Relaxed structures from a DFT study of these cases:
- TaCl5 adsorbed on a full inhibitor layer of aniline (bound by aniline → C6H6N* + ½ H2; 2.6 per nm²) on bare Mo(110)
- the reaction [C6H5N]H* + TaCl5 → [C6H5N]TaCl4* + HCl at a full inhibitor layer of aniline (bound by aniline → C6H6N* + ½ H2; 2.6 per nm²) on bare Mo(110)
- the reaction TaCl5 → TaCl4* + Cl* at a full inhibitor layer of aniline (bound by aniline → C6H6N* + ½ H2; 2.6 per nm²) on bare Mo(110)
- TaCl5 adsorbed on a full inhibitor layer of aniline (bound by aniline → C6H6N* + ½ H2; 2.6 per nm²), less one molecule per cell, on bare Mo(110)
- the reaction TaCl5 → TaCl4* + Cl* at a full inhibitor layer of aniline (bound by aniline → C6H6N* + ½ H2; 2.6 per nm²), less one molecule per cell, on bare Mo(110)

They can include metastable forms and reference structures, such as a clean host or a free molecule. Learned potentials proposed many of the starting structures, and made any amorphous part.

A slab (C24Cl5H24Mo88N4Ta), relaxed in r2SCAN+rVV10 with the first 44 atoms held:
146
Lattice="12.9631 0 0 -6.1003 11.8623 0 0 0 27.5" pbc="T T F"
Mo 6.482 0 6
Mo 9.15 0.539 6
Mo 11.819 1.078 6
Mo 1.525 1.618 6
Mo 4.194 2.157 6
Mo 6.863 2.696 6
Mo 9.532 3.235 6
Mo -0.762 3.774 6
Mo 1.906 4.314 6
Mo 4.575 4.853 6
Mo 7.244 5.392 6
Mo -3.05 5.931 6
Mo -0.381 6.47 6
Mo 2.288 7.01 6
Mo 4.957 7.549 6
Mo 7.625 8.088 6
Mo -2.669 8.627 6
Mo 0 9.166 6
Mo 2.669 9.706 6
Mo 5.338 10.245 6
Mo -4.957 10.784 6
Mo -2.288 11.323 6
Mo 0 0 8.223
Mo 2.669 0.539 8.223
Mo 5.338 1.078 8.223
Mo 8.007 1.618 8.223
Mo 10.676 2.157 8.223
Mo 0.381 2.696 8.223
Mo 3.05 3.235 8.223
Mo 5.719 3.774 8.223
Mo 8.388 4.314 8.223
Mo -1.906 4.853 8.223
Mo 0.763 5.392 8.223
Mo 3.431 5.931 8.223
Mo 6.1 6.47 8.223
Mo 8.769 7.01 8.223
Mo -1.525 7.549 8.223
Mo 1.144 8.088 8.223
Mo 3.813 8.627 8.223
Mo 6.482 9.166 8.223
Mo -3.813 9.706 8.223
Mo -1.144 10.245 8.223
Mo 1.525 10.784 8.223
Mo 4.194 11.323 8.223
Mo 11.823 1.064 10.437
Mo 1.518 1.597 10.379
Mo 6.866 2.682 10.435
Mo 9.539 3.233 10.433
Mo 4.578 4.865 10.448
Mo 2.3 6.991 10.449
Mo 4.947 7.525 10.377
Mo -2.666 8.611 10.442
Mo 0.004 9.166 10.429
Mo 2.643 9.736 10.449
Mo -4.942 10.786 10.43
Mo 6.475 0.046 10.459
Mo 9.177 0.54 10.51
Mo 4.186 2.155 10.478
Mo -0.791 3.802 10.454
Mo 1.914 4.312 10.475
Mo 7.232 5.408 10.458
Mo -3.059 5.975 10.462
Mo -0.359 6.472 10.514
Mo 7.618 8.084 10.482
Mo 5.351 10.243 10.472
Mo -2.298 11.338 10.459
Mo 0.501 2.655 12.539
Mo 8.463 4.295 12.524
Mo 3.942 8.593 12.54
Mo -1.065 10.225 12.529
Mo 2.715 0.545 12.617
Mo 3.038 3.246 12.578
Mo 5.652 3.756 12.626
Mo -1.862 4.833 12.605
Mo 6.137 6.484 12.628
Mo 6.468 9.191 12.58
Mo -3.89 9.692 12.635
Mo 1.573 10.769 12.596
Mo -6.09 11.857 12.641
Mo 7.996 1.693 12.722
Mo 10.763 2.139 12.704
Mo 0.698 5.444 12.74
Mo 3.429 5.919 12.692
Mo -1.547 7.629 12.739
Mo 1.237 8.087 12.683
Mo 5.337 1.029 12.789
Mo 8.76 6.961 12.804
Mo 4.14 11.372 12.755
N 7.374 5.876 14.34
N -2.163 11.813 14.339
N -0.714 4.607 14.384
N 2.702 10.566 14.388
C 7.108 4.453 14.471
C 2.79 9.14 14.531
C -2.441 10.392 14.479
C -0.641 3.18 14.554
C 4.269 7.144 14.609
C 0.787 1.158 14.737
C 0.679 2.608 14.706
C 8.201 3.515 14.682
C 1.807 6.865 14.71
C 4.127 8.599 14.681
C -1.353 9.44 14.685
C 11.291 0.93 14.788
C 6.618 1.61 14.829
C 11.153 2.373 14.845
C 5.526 2.569 14.789
C 5.782 3.985 14.781
H 3.237 5.207 14.789
C 1.626 8.306 14.797
C -4.044 8.529 14.823
C -3.773 9.942 14.803
C 12.61 0.314 14.865
C 7.965 2.112 14.925
H 5.248 6.812 14.946
C -2.958 7.558 14.853
C -1.603 8.043 14.943
H 9.126 3.952 15.038
H -0.42 9.865 15.04
H 1.74 0.78 15.095
H 0.976 6.295 15.111
C 3.141 6.291 15.063
H 4.58 2.294 15.238
H 1.44 3.204 15.2
H 4.858 9.19 15.23
H 3.958 0.416 15.25
H 10.494 0.358 15.256
H 6.432 0.651 15.302
H 5.092 4.642 15.28
H -0.842 5.117 15.258
H 7.348 6.331 15.257
H -3.15 6.602 15.328
H 7.969 8.251 15.271
H -4.47 10.62 15.27
H 2.493 11.061 15.255
H 10.362 2.808 15.437
H 0.841 8.704 15.425
H 6.596 11.241 15.407
H 8.678 1.562 15.527
H -0.896 7.492 15.554
Cl 3.214 3.648 16.971
Cl 5.472 6.126 17.43
Cl 0.757 5.758 17.507
Ta 3.116 5.959 17.51
Cl 2.93 8.261 17.696
Cl 3.224 5.511 19.768

A slab (C24Cl5H24Mo88N4Ta), relaxed in r2SCAN+rVV10 with the first 44 atoms held:
146
Lattice="12.9631 0 0 -6.1003 11.8623 0 0 0 27.5" pbc="T T F"
Mo 6.482 0 6
Mo 9.15 0.539 6
Mo 11.819 1.078 6
Mo 1.525 1.618 6
Mo 4.194 2.157 6
Mo 6.863 2.696 6
Mo 9.532 3.235 6
Mo -0.762 3.774 6
Mo 1.906 4.314 6
Mo 4.575 4.853 6
Mo 7.244 5.392 6
Mo -3.05 5.931 6
Mo -0.381 6.47 6
Mo 2.288 7.01 6
Mo 4.957 7.549 6
Mo 7.625 8.088 6
Mo -2.669 8.627 6
Mo 0 9.166 6
Mo 2.669 9.706 6
Mo 5.338 10.245 6
Mo -4.957 10.784 6
Mo -2.288 11.323 6
Mo 0 0 8.223
Mo 2.669 0.539 8.223
Mo 5.338 1.078 8.223
Mo 8.007 1.618 8.223
Mo 10.676 2.157 8.223
Mo 0.381 2.696 8.223
Mo 3.05 3.235 8.223
Mo 5.719 3.774 8.223
Mo 8.388 4.314 8.223
Mo -1.906 4.853 8.223
Mo 0.763 5.392 8.223
Mo 3.431 5.931 8.223
Mo 6.1 6.47 8.223
Mo 8.769 7.01 8.223
Mo -1.525 7.549 8.223
Mo 1.144 8.088 8.223
Mo 3.813 8.627 8.223
Mo 6.482 9.166 8.223
Mo -3.813 9.706 8.223
Mo -1.144 10.245 8.223
Mo 1.525 10.784 8.223
Mo 4.194 11.323 8.223
Mo 11.816 1.063 10.441
Mo 1.519 1.588 10.378
Mo 6.879 2.688 10.415
Mo 9.547 3.241 10.43
Mo 4.585 4.853 10.409
Mo 7.223 5.403 10.44
Mo 4.95 7.556 10.403
Mo -0.011 9.152 10.441
Mo -4.961 10.785 10.423
Mo 6.46 0.034 10.454
Mo 9.176 0.537 10.513
Mo 4.18 2.153 10.471
Mo -0.776 3.812 10.458
Mo 1.917 4.298 10.457
Mo -3.052 5.971 10.457
Mo -0.358 6.462 10.488
Mo 2.297 6.998 10.451
Mo 7.626 8.084 10.467
Mo -2.652 8.616 10.465
Mo 2.638 9.721 10.48
Mo 5.336 10.243 10.492
Mo -2.297 11.325 10.476
Mo 0.506 2.669 12.5
Mo 8.476 4.289 12.529
Mo 3.022 3.261 12.563
Mo 5.652 3.775 12.608
Mo -1.825 4.853 12.625
Mo 3.4 5.936 12.586
Mo 6.15 6.453 12.574
Mo 3.911 8.558 12.625
Mo -3.881 9.646 12.598
Mo 1.494 10.783 12.599
Mo 2.69 0.516 12.65
Mo 5.377 1.109 12.697
Mo 8.019 1.698 12.699
Mo 10.779 2.132 12.697
Mo 8.717 6.912 12.717
Mo 1.113 8.102 12.682
Mo 6.538 9.162 12.668
Mo -1.108 10.311 12.678
Mo 4.125 11.349 12.742
Mo -6.084 11.838 12.67
Mo 0.765 5.479 12.81
Mo -1.608 7.606 12.762
N 7.33 5.891 14.309
N 2.666 10.571 14.336
N -2.068 11.77 14.256
N -0.617 4.593 14.39
H 4.742 9.045 14.367
C 7.091 4.472 14.472
C -3.146 8.251 14.517
C 2.62 9.15 14.53
C -0.542 3.17 14.553
C 3.874 7.006 14.62
C -3.371 9.71 14.639
C 0.89 1.143 14.74
C 0.783 2.594 14.678
C 8.199 3.552 14.697
C -2.055 10.404 14.704
C 11.393 0.922 14.758
C 6.63 1.638 14.814
C 11.244 2.365 14.825
C 5.519 2.581 14.769
C 5.76 4.001 14.77
C 2.635 6.253 14.797
H 8.951 7.639 14.821
C 1.412 8.452 14.832
C 12.708 0.318 14.876
C 7.969 2.146 14.925
H 4.776 6.499 14.945
C 1.397 7.019 14.868
C 3.884 8.485 14.884
H 4.44 0.496 14.979
H 1.834 0.739 15.098
H 1.56 3.204 15.137
H 9.113 3.994 15.078
C -1.884 7.736 15.098
H 10.594 0.333 15.2
H 4.574 2.299 15.226
H 7.274 6.395 15.199
H 0.57 9.003 15.217
H 2.541 11.091 15.204
H 6.468 0.664 15.264
H 5.054 4.65 15.265
H -0.806 5.091 15.26
H 10.444 2.798 15.411
H 2.688 5.352 15.401
H 0.561 6.577 15.393
H -1.94 6.691 15.394
H -4.109 10.044 15.371
H 6.699 11.231 15.385
H 8.682 1.586 15.519
Cl 6.702 8.797 15.46
C -1.278 9.966 15.846
C -1.237 8.617 16.041
H -0.788 10.661 16.525
H -0.695 8.195 16.881
Ta 4.762 8.453 16.98
Cl 3.957 10.684 17.144
Cl 5.628 6.269 17.348
Cl 2.764 7.714 17.862
Cl 6.201 9.16 18.674

A slab (C24Cl5H24Mo88N4Ta), relaxed in r2SCAN+rVV10 with the first 44 atoms held:
146
Lattice="12.9631 0 0 -6.1003 11.8623 0 0 0 27.5" pbc="T T F"
Mo 6.482 0 6
Mo 9.15 0.539 6
Mo 11.819 1.078 6
Mo 1.525 1.618 6
Mo 4.194 2.157 6
Mo 6.863 2.696 6
Mo 9.532 3.235 6
Mo -0.762 3.774 6
Mo 1.906 4.314 6
Mo 4.575 4.853 6
Mo 7.244 5.392 6
Mo -3.05 5.931 6
Mo -0.381 6.47 6
Mo 2.288 7.01 6
Mo 4.957 7.549 6
Mo 7.625 8.088 6
Mo -2.669 8.627 6
Mo 0 9.166 6
Mo 2.669 9.706 6
Mo 5.338 10.245 6
Mo -4.957 10.784 6
Mo -2.288 11.323 6
Mo 0 0 8.223
Mo 2.669 0.539 8.223
Mo 5.338 1.078 8.223
Mo 8.007 1.618 8.223
Mo 10.676 2.157 8.223
Mo 0.381 2.696 8.223
Mo 3.05 3.235 8.223
Mo 5.719 3.774 8.223
Mo 8.388 4.314 8.223
Mo -1.906 4.853 8.223
Mo 0.763 5.392 8.223
Mo 3.431 5.931 8.223
Mo 6.1 6.47 8.223
Mo 8.769 7.01 8.223
Mo -1.525 7.549 8.223
Mo 1.144 8.088 8.223
Mo 3.813 8.627 8.223
Mo 6.482 9.166 8.223
Mo -3.813 9.706 8.223
Mo -1.144 10.245 8.223
Mo 1.525 10.784 8.223
Mo 4.194 11.323 8.223
Mo 11.833 1.065 10.448
Mo 1.528 1.598 10.384
Mo 9.554 3.216 10.417
Mo 4.581 4.859 10.412
Mo 2.289 7.014 10.444
Mo 4.951 7.554 10.411
Mo -0.003 9.184 10.413
Mo 9.173 0.522 10.486
Mo 4.2 2.156 10.482
Mo 6.871 2.672 10.451
Mo -0.776 3.814 10.474
Mo 1.908 4.318 10.463
Mo 7.22 5.389 10.457
Mo 9.881 5.915 10.453
Mo -0.401 6.465 10.472
Mo 7.624 8.085 10.464
Mo -2.676 8.608 10.474
Mo 2.676 9.733 10.491
Mo 5.336 10.265 10.455
Mo -4.939 10.767 10.454
Mo -2.284 11.328 10.496
Mo 0.365 11.86 10.47
Mo 0.494 2.688 12.52
Mo 0.013 0.029 12.634
Mo 2.69 0.535 12.611
Mo 7.939 1.655 12.609
Mo 3.01 3.323 12.55
Mo 8.48 4.225 12.608
Mo 3.386 5.994 12.589
Mo 6.146 6.451 12.586
Mo -1.598 7.516 12.563
Mo 1.086 8.131 12.558
Mo 3.947 8.587 12.643
Mo 6.475 9.159 12.583
Mo -1.155 10.215 12.577
Mo 10.743 2.144 12.673
Mo 5.654 3.831 12.652
Mo -1.832 4.851 12.671
Mo 8.733 6.962 12.679
Mo -3.829 9.671 12.703
Mo 1.531 10.747 12.661
Mo 4.161 11.376 12.728
Mo 5.315 1.152 12.777
Mo 0.802 5.564 12.875
N 3.931 0.555 14.401
N -0.537 4.734 14.426
N 7.323 6.288 14.352
N 2.854 10.801 14.366
H -3.448 10.29 14.476
C -0.491 3.317 14.593
C 7.15 4.889 14.56
C 3.694 7.083 14.583
C -2.343 10.019 14.614
C 8.172 2.642 14.722
C 0.78 2.655 14.715
C 2.369 6.456 14.748
C 1.411 8.811 14.71
C 0.764 1.197 14.757
C 6.85 2.027 14.774
C 8.327 4.092 14.783
C 5.858 4.323 14.848
C 1.222 7.362 14.771
Cl 7.535 9.205 14.806
C 12.515 0.469 14.872
C 11.256 1.176 14.899
C 11.246 2.601 14.857
C 5.709 2.912 14.897
C 3.866 8.528 14.939
H 4.889 8.933 14.877
H 4.502 6.524 15.038
C 2.729 9.474 14.994
H 1.658 0.707 15.122
H 3.833 1.313 15.069
H -2.559 7.906 15.094
H 0.574 9.366 15.12
C -1.777 11.254 15.075
H 2.66 11.505 15.078
H 8.931 2.057 15.223
H 1.614 3.199 15.154
H 7.134 6.876 15.164
H 6.811 1.081 15.305
H 10.46 3.158 15.343
H 9.129 4.556 15.347
H 5.087 4.937 15.292
H -0.788 5.233 15.28
H 0.347 7.036 15.322
H 6.454 11.35 15.321
H 10.443 0.674 15.41
H 4.838 2.572 15.439
H 2.326 5.614 15.435
C -2.078 8.839 15.394
C -1.058 11.289 16.282
C -1.353 8.901 16.558
H 5.404 0.373 16.666
Ta 3.457 9.173 16.999
C -0.867 10.137 17.018
H -1.174 8.008 17.144
Cl 2.296 11.272 17.44
Cl 5.358 10.409 17.474
Cl 4.777 7.222 17.556
H -0.325 10.187 17.952
Cl 1.717 8.106 18.098

A slab (C24H24Mo88N4), relaxed in r2SCAN+rVV10 with the first 44 atoms held:
140
Lattice="12.9631 0 0 -6.1003 11.8623 0 0 0 22.5" pbc="T T F"
Mo 6.482 0 6
Mo 9.15 0.539 6
Mo 11.819 1.078 6
Mo 1.525 1.618 6
Mo 4.194 2.157 6
Mo 6.863 2.696 6
Mo 9.532 3.235 6
Mo -0.762 3.774 6
Mo 1.906 4.314 6
Mo 4.575 4.853 6
Mo 7.244 5.392 6
Mo -3.05 5.931 6
Mo -0.381 6.47 6
Mo 2.288 7.01 6
Mo 4.957 7.549 6
Mo 7.625 8.088 6
Mo -2.669 8.627 6
Mo 0 9.166 6
Mo 2.669 9.706 6
Mo 5.338 10.245 6
Mo -4.957 10.784 6
Mo -2.288 11.323 6
Mo 0 0 8.223
Mo 2.669 0.539 8.223
Mo 5.338 1.078 8.223
Mo 8.007 1.618 8.223
Mo 10.676 2.157 8.223
Mo 0.381 2.696 8.223
Mo 3.05 3.235 8.223
Mo 5.719 3.774 8.223
Mo 8.388 4.314 8.223
Mo -1.906 4.853 8.223
Mo 0.763 5.392 8.223
Mo 3.431 5.931 8.223
Mo 6.1 6.47 8.223
Mo 8.769 7.01 8.223
Mo -1.525 7.549 8.223
Mo 1.144 8.088 8.223
Mo 3.813 8.627 8.223
Mo 6.482 9.166 8.223
Mo -3.813 9.706 8.223
Mo -1.144 10.245 8.223
Mo 1.525 10.784 8.223
Mo 4.194 11.323 8.223
Mo 1.523 1.596 10.384
Mo 6.869 2.678 10.447
Mo 9.554 3.22 10.426
Mo 4.58 4.865 10.417
Mo 9.883 5.934 10.45
Mo 2.283 7.005 10.448
Mo 4.948 7.54 10.39
Mo 0.006 9.18 10.444
Mo -4.938 10.776 10.431
Mo 6.46 0.016 10.454
Mo 9.183 0.526 10.488
Mo 11.829 1.056 10.451
Mo 4.196 2.161 10.485
Mo -0.786 3.803 10.468
Mo 1.912 4.318 10.468
Mo 7.226 5.398 10.462
Mo -0.374 6.471 10.513
Mo 7.618 8.087 10.463
Mo -2.662 8.604 10.457
Mo 2.645 9.732 10.461
Mo 5.348 10.244 10.471
Mo -2.276 11.334 10.489
Mo 0.499 2.661 12.527
Mo 2.703 0.535 12.617
Mo 7.944 1.669 12.623
Mo 3.018 3.299 12.559
Mo 5.655 3.83 12.644
Mo 8.472 4.251 12.603
Mo 3.414 5.97 12.618
Mo 6.131 6.491 12.591
Mo -1.605 7.547 12.602
Mo 3.922 8.61 12.574
Mo 6.489 9.197 12.586
Mo -3.855 9.633 12.603
Mo -1.123 10.222 12.592
Mo 1.548 10.798 12.612
Mo 10.765 2.133 12.697
Mo -1.861 4.852 12.658
Mo 8.722 6.966 12.715
Mo 1.17 8.111 12.68
Mo -6.068 11.827 12.651
Mo 5.328 1.129 12.784
Mo 0.73 5.486 12.802
Mo 4.134 11.392 12.767
N 3.945 0.353 14.388
N -0.596 4.616 14.405
N 7.333 6.237 14.373
N 2.698 10.65 14.403
C -2.498 9.776 14.516
H -3.669 9.973 14.465
C -0.553 3.192 14.577
C 7.14 4.822 14.578
C 2.677 9.228 14.583
C 0.734 2.551 14.713
C 3.961 7.118 14.742
C 3.952 8.574 14.749
C 11.235 1.01 14.831
C 0.753 1.09 14.766
C 6.792 1.951 14.78
C 8.117 2.546 14.781
C 11.196 2.456 14.848
C 5.647 2.846 14.838
C 8.292 3.995 14.805
C 5.827 4.267 14.82
C 1.459 8.505 14.847
C 12.521 0.325 14.885
C 2.752 6.352 14.862
C 1.477 7.064 14.859
H -2.706 7.645 14.964
C -1.83 10.975 14.984
H 1.662 0.631 15.136
H 3.883 1.058 15.12
H 4.873 6.679 15.126
H 1.544 3.115 15.174
H 5.044 4.882 15.235
H 7.195 6.803 15.209
C -2.174 8.561 15.242
H 0.611 9.042 15.243
H 2.417 11.173 15.232
H 10.411 0.496 15.318
H 6.713 0.997 15.29
H 8.865 1.95 15.286
H 4.746 2.517 15.34
H 9.137 4.45 15.312
H -0.823 5.122 15.261
H 4.746 9.118 15.253
H 10.412 2.984 15.368
H 2.798 5.408 15.397
H 0.642 6.589 15.359
H 6.474 11.225 15.38
C -1.065 10.936 16.165
C -1.412 8.564 16.39
H 5.436 0.007 16.55
H -1.244 7.637 16.927
C -0.876 9.765 16.877
H -0.306 9.776 17.798

A slab (C24Cl5H24Mo88N4Ta), relaxed in r2SCAN+rVV10 with the first 44 atoms held:
146
Lattice="12.9631 0 0 -6.1003 11.8623 0 0 0 27.5" pbc="T T F"
Mo 6.482 0 6
Mo 9.15 0.539 6
Mo 11.819 1.078 6
Mo 1.525 1.618 6
Mo 4.194 2.157 6
Mo 6.863 2.696 6
Mo 9.532 3.235 6
Mo -0.762 3.774 6
Mo 1.906 4.314 6
Mo 4.575 4.853 6
Mo 7.244 5.392 6
Mo -3.05 5.931 6
Mo -0.381 6.47 6
Mo 2.288 7.01 6
Mo 4.957 7.549 6
Mo 7.625 8.088 6
Mo -2.669 8.627 6
Mo 0 9.166 6
Mo 2.669 9.706 6
Mo 5.338 10.245 6
Mo -4.957 10.784 6
Mo -2.288 11.323 6
Mo 0 0 8.223
Mo 2.669 0.539 8.223
Mo 5.338 1.078 8.223
Mo 8.007 1.618 8.223
Mo 10.676 2.157 8.223
Mo 0.381 2.696 8.223
Mo 3.05 3.235 8.223
Mo 5.719 3.774 8.223
Mo 8.388 4.314 8.223
Mo -1.906 4.853 8.223
Mo 0.763 5.392 8.223
Mo 3.431 5.931 8.223
Mo 6.1 6.47 8.223
Mo 8.769 7.01 8.223
Mo -1.525 7.549 8.223
Mo 1.144 8.088 8.223
Mo 3.813 8.627 8.223
Mo 6.482 9.166 8.223
Mo -3.813 9.706 8.223
Mo -1.144 10.245 8.223
Mo 1.525 10.784 8.223
Mo 4.194 11.323 8.223
Mo 11.813 1.07 10.436
Mo 1.517 1.598 10.377
Mo 4.581 4.838 10.436
Mo 2.285 6.993 10.434
Mo 4.974 7.502 10.411
Mo -2.656 8.622 10.421
Mo 0.007 9.166 10.436
Mo 2.645 9.73 10.446
Mo -4.952 10.79 10.426
Mo 6.482 0.041 10.458
Mo 9.171 0.549 10.519
Mo 4.19 2.157 10.483
Mo 6.857 2.695 10.457
Mo 9.515 3.244 10.465
Mo -0.799 3.799 10.459
Mo 1.916 4.307 10.471
Mo 7.24 5.395 10.469
Mo -3.059 5.962 10.453
Mo -0.356 6.468 10.506
Mo 7.626 8.098 10.456
Mo 5.346 10.242 10.472
Mo -2.297 11.335 10.451
Mo 0.493 2.653 12.528
Mo 3.92 8.597 12.509
Mo 2.697 0.53 12.61
Mo 3.04 3.251 12.59
Mo 8.44 4.337 12.618
Mo -1.875 4.823 12.612
Mo 6.116 6.508 12.555
Mo 6.451 9.202 12.591
Mo -3.881 9.691 12.605
Mo -1.08 10.228 12.552
Mo 1.581 10.755 12.598
Mo 6.867 11.852 12.643
Mo 10.757 2.137 12.722
Mo 5.639 3.784 12.679
Mo 0.711 5.418 12.746
Mo 3.398 5.907 12.651
Mo 8.795 6.998 12.67
Mo -1.514 7.625 12.71
Mo 1.233 8.063 12.709
Mo 5.333 1.024 12.761
Mo 7.974 1.704 12.757
Mo 4.133 11.378 12.753
N -2.162 11.711 14.306
N -0.676 4.596 14.365
N 2.753 10.529 14.379
C -0.611 3.172 14.55
C 2.848 9.104 14.542
C -2.454 10.297 14.455
C 4.31 7.086 14.623
C 4.189 8.545 14.649
C 0.813 1.14 14.724
C 0.716 2.595 14.692
C 8.101 3.374 14.745
C -2.975 7.476 14.746
C -4.06 8.445 14.742
C -1.362 9.348 14.684
C 11.315 0.93 14.813
C 6.563 1.432 14.823
C 5.444 2.364 14.753
C 3.174 6.243 14.85
C 1.854 6.845 14.811
C 1.692 8.283 14.85
C -3.791 9.855 14.774
C 12.629 0.307 14.871
C 7.91 1.933 14.924
C 11.182 2.371 14.862
C 5.668 3.784 14.93
C -1.624 7.949 14.913
C 6.991 4.27 15.03
H 5.283 6.703 14.952
H 1.765 0.747 15.072
H 9.044 3.771 15.105
H -0.45 9.77 15.089
H 4.096 0.281 15.22
H 4.486 2.053 15.158
H 1.478 3.19 15.192
H -0.878 5.095 15.233
H -3.195 6.499 15.167
H 7.952 8.135 15.158
H 4.947 9.122 15.172
H 2.549 11.032 15.243
H 10.52 0.361 15.286
H 6.385 0.454 15.257
H 1.065 6.261 15.28
H -4.482 10.517 15.275
H 4.904 4.356 15.434
H 3.29 5.329 15.417
H 0.888 8.709 15.434
H 6.616 11.231 15.41
H 8.62 1.402 15.548
H 10.4 2.811 15.465
H -0.946 7.382 15.541
N 7.229 5.435 15.708
Cl 6.439 8.303 17.232
Ta 7.165 6.036 17.413
Cl -1.251 4.687 17.656
H -2.239 5.538 17.841
Cl 9.292 7.034 17.952
Cl 4.997 5.492 18.082
Cl 7.949 4.117 18.482

A slab (C24Cl4H23Mo88N4Ta), relaxed in r2SCAN+rVV10 with the first 44 atoms held:
144
Lattice="12.9631 0 0 -6.1003 11.8623 0 0 0 27.5" pbc="T T F"
Mo 6.482 0 6
Mo 9.15 0.539 6
Mo 11.819 1.078 6
Mo 1.525 1.618 6
Mo 4.194 2.157 6
Mo 6.863 2.696 6
Mo 9.532 3.235 6
Mo -0.762 3.774 6
Mo 1.906 4.314 6
Mo 4.575 4.853 6
Mo 7.244 5.392 6
Mo -3.05 5.931 6
Mo -0.381 6.47 6
Mo 2.288 7.01 6
Mo 4.957 7.549 6
Mo 7.625 8.088 6
Mo -2.669 8.627 6
Mo 0 9.166 6
Mo 2.669 9.706 6
Mo 5.338 10.245 6
Mo -4.957 10.784 6
Mo -2.288 11.323 6
Mo 0 0 8.223
Mo 2.669 0.539 8.223
Mo 5.338 1.078 8.223
Mo 8.007 1.618 8.223
Mo 10.676 2.157 8.223
Mo 0.381 2.696 8.223
Mo 3.05 3.235 8.223
Mo 5.719 3.774 8.223
Mo 8.388 4.314 8.223
Mo -1.906 4.853 8.223
Mo 0.763 5.392 8.223
Mo 3.431 5.931 8.223
Mo 6.1 6.47 8.223
Mo 8.769 7.01 8.223
Mo -1.525 7.549 8.223
Mo 1.144 8.088 8.223
Mo 3.813 8.627 8.223
Mo 6.482 9.166 8.223
Mo -3.813 9.706 8.223
Mo -1.144 10.245 8.223
Mo 1.525 10.784 8.223
Mo 4.194 11.323 8.223
Mo 11.811 1.07 10.437
Mo 1.515 1.601 10.376
Mo 4.58 4.838 10.435
Mo 2.286 6.992 10.44
Mo 4.974 7.502 10.415
Mo -2.655 8.622 10.419
Mo 0.007 9.165 10.437
Mo -4.952 10.793 10.422
Mo -2.296 11.338 10.449
Mo 6.483 0.04 10.457
Mo 9.171 0.544 10.52
Mo 4.188 2.158 10.48
Mo 6.857 2.693 10.455
Mo 9.514 3.244 10.466
Mo -0.799 3.8 10.461
Mo 1.915 4.308 10.474
Mo 7.241 5.395 10.468
Mo -3.057 5.965 10.453
Mo -0.356 6.468 10.509
Mo 7.627 8.099 10.452
Mo 2.646 9.727 10.452
Mo 5.346 10.24 10.473
Mo 0.491 2.656 12.534
Mo 3.93 8.593 12.527
Mo -1.075 10.226 12.545
Mo 2.695 0.538 12.604
Mo 3.04 3.252 12.587
Mo 8.447 4.331 12.601
Mo -1.871 4.824 12.616
Mo 6.123 6.502 12.553
Mo 6.455 9.2 12.584
Mo -3.879 9.704 12.594
Mo 1.581 10.749 12.604
Mo -6.098 11.856 12.639
Mo 10.757 2.138 12.724
Mo 5.635 3.782 12.67
Mo 3.401 5.906 12.659
Mo 8.794 7.004 12.667
Mo -1.521 7.63 12.716
Mo 1.232 8.06 12.715
Mo 5.326 1.021 12.765
Mo 7.964 1.694 12.756
Mo 0.704 5.423 12.759
Mo 4.132 11.377 12.757
N -2.169 11.737 14.304
N -0.701 4.604 14.395
C -2.463 10.322 14.446
N 2.757 10.517 14.385
C -0.632 3.179 14.563
C 2.854 9.093 14.556
C 0.798 1.151 14.719
C 0.696 2.605 14.696
C 8.103 3.321 14.681
C 4.319 7.074 14.654
C -3.012 7.51 14.743
C -4.091 8.487 14.718
C 4.196 8.532 14.677
C -1.378 9.366 14.684
C 11.301 0.931 14.809
C 6.534 1.423 14.828
C 5.432 2.376 14.758
C 1.858 6.833 14.808
C -3.806 9.893 14.757
C 12.618 0.31 14.864
C 7.89 1.897 14.917
C 11.165 2.372 14.871
C 5.684 3.793 14.919
C 3.18 6.233 14.862
C -1.658 7.972 14.917
C 1.693 8.272 14.853
H 9.052 3.714 15.029
C 7.016 4.253 14.956
H 5.288 6.685 14.99
H 1.752 0.762 15.066
H 7.916 8.179 15.126
H -0.463 9.779 15.094
H 4.06 0.309 15.221
H 4.469 2.084 15.165
H 1.458 3.199 15.198
H -0.975 5.101 15.244
H -3.235 6.538 15.171
H 4.956 9.117 15.193
H 2.549 11.024 15.246
H 10.508 0.36 15.284
H 6.338 0.452 15.271
H 1.066 6.245 15.265
H -4.488 10.565 15.254
H 4.947 4.39 15.436
H 3.291 5.315 15.426
H 0.888 8.693 15.442
H 6.61 11.239 15.408
H 10.385 2.807 15.48
H 8.594 1.371 15.553
N 7.326 5.43 15.593
H -0.993 7.4 15.554
Cl 9.971 5.177 17.403
Ta 7.611 5.694 17.371
Cl 8.205 7.916 17.825
Cl 5.402 6.242 18.008
Cl 7.298 3.611 18.35
